Relaxed surfaces of Ni29Al5P5 (Pmmm)

Miller indices refer to the conventional cell with roughly a = 3.6 Å, b = 3.6 Å, c = 34.3 Å. A slab's termination, or an adsorbate's site, needn't be the most stable one. Unless it was free, the lattice is the bulk crystal's, which may come from another functional.

A (001) slab (10 Al, 58 Ni and 10 P atoms, net moment 7.1 μB), relaxed in r2SCAN:
78
Lattice="5.0332 0 0 0.0041 5.0332 0 0 0 48.2345" pbc="T T F"
P 1.259 1.258 7.203
Ni 2.547 2.545 8.349
Ni 4.992 2.56 8.331
Ni 2.564 4.99 8.331
Ni 5.009 5.005 8.349
Ni 1.259 1.258 10.02
Ni 3.776 1.258 10.007
Ni 1.261 3.775 10.007
Ni 3.778 3.775 10.059
Ni 0.005 0.005 11.764
Al 2.511 0.005 11.786
Al 0.007 2.511 11.786
Ni 2.513 2.511 11.764
Ni 3.776 1.258 13.548
Ni 1.261 3.775 13.548
Ni 3.778 3.775 13.547
Ni 1.259 1.258 13.56
P 2.519 2.517 14.862
P 5.036 5.032 14.862
Ni 1.259 1.258 16.177
Ni 3.776 1.258 16.174
Ni 1.261 3.775 16.174
Ni 3.778 3.775 16.173
Al 2.517 0 17.946
Al 0.002 2.517 17.946
Ni 2.519 2.517 17.949
Ni 5.037 5.033 17.949
Ni 1.259 1.258 19.72
Ni 3.776 1.258 19.721
Ni 1.261 3.775 19.721
Ni 3.778 3.775 19.721
P 0 0 21.032
P 2.519 2.517 21.032
Ni 1.259 1.258 22.344
Ni 3.776 1.258 22.344
Ni 1.261 3.775 22.344
Ni 3.778 3.775 22.344
Ni 0 0 24.117
Al 2.517 0 24.117
Al 0.002 2.517 24.117
Ni 2.519 2.517 24.117
Ni 1.259 1.258 25.891
Ni 3.776 1.258 25.89
Ni 1.261 3.775 25.89
Ni 3.778 3.775 25.891
P 0 0 27.202
P 2.519 2.517 27.202
Ni 1.259 1.258 28.513
Ni 3.776 1.258 28.514
Ni 1.261 3.775 28.514
Ni 3.778 3.775 28.514
Ni 0.001 0.001 30.286
Al 2.517 0 30.288
Al 0.002 2.517 30.288
Ni 2.518 2.516 30.286
Ni 1.259 1.258 32.061
Ni 3.776 1.258 32.06
Ni 1.261 3.775 32.06
Ni 3.778 3.775 32.058
P 0.001 0.001 33.373
P 2.518 2.516 33.373
Ni 1.259 1.258 34.687
Ni 3.776 1.258 34.686
Ni 1.261 3.775 34.686
Ni 3.778 3.775 34.675
Al 5.03 2.522 36.448
Al 2.526 5.028 36.448
Ni 2.524 2.522 36.471
Ni 5.032 5.028 36.471
Ni 1.259 1.258 38.175
Ni 3.776 1.258 38.227
Ni 1.261 3.775 38.227
Ni 3.778 3.775 38.214
Ni 0.028 0.028 39.885
Ni 2.473 0.044 39.903
Ni 0.046 2.473 39.903
Ni 2.491 2.489 39.885
P 3.778 3.775 41.032

A (001) slab (5 Al, 29 Ni and 5 P atoms, net moment 3.5 μB), relaxed in r2SCAN with the first 28 atoms held:
39
Lattice="3.5575 0 0 0 3.5604 0 0 0 46.9211" pbc="T T F"
Ni 0 0 11.763
Al 1.779 1.78 11.792
Ni 1.779 0 13.551
Ni 0 1.78 13.555
P 0 0 14.861
Ni 1.779 0 16.175
Ni 0 1.78 16.177
Al 1.779 1.78 17.946
Ni 0 0 17.95
Ni 1.779 0 19.721
Ni 0 1.78 19.721
P 0 0 21.032
Ni 1.779 0 22.345
Ni 0 1.78 22.345
Ni 0 0 24.117
Al 1.779 1.78 24.117
Ni 1.779 0 25.89
Ni 0 1.78 25.89
P 0 0 27.202
Ni 1.779 0 28.513
Ni 0 1.78 28.513
Ni 0 0 30.284
Al 1.779 1.78 30.289
Ni 1.779 0 32.059
Ni 0 1.78 32.057
P 0 0 33.374
Ni 1.779 0 34.684
Ni 0 1.78 34.679
P 0 1.78 7.075
Ni 0 0 8.312
Ni 1.779 1.78 8.322
Ni 1.779 0 10.032
Ni 0 1.78 10.061
Al 1.779 1.78 36.445
Ni 0 0 36.47
Ni 1.779 0 38.242
Ni 0 1.78 38.243
Ni 0 0 39.85
Ni 1.779 1.78 39.852
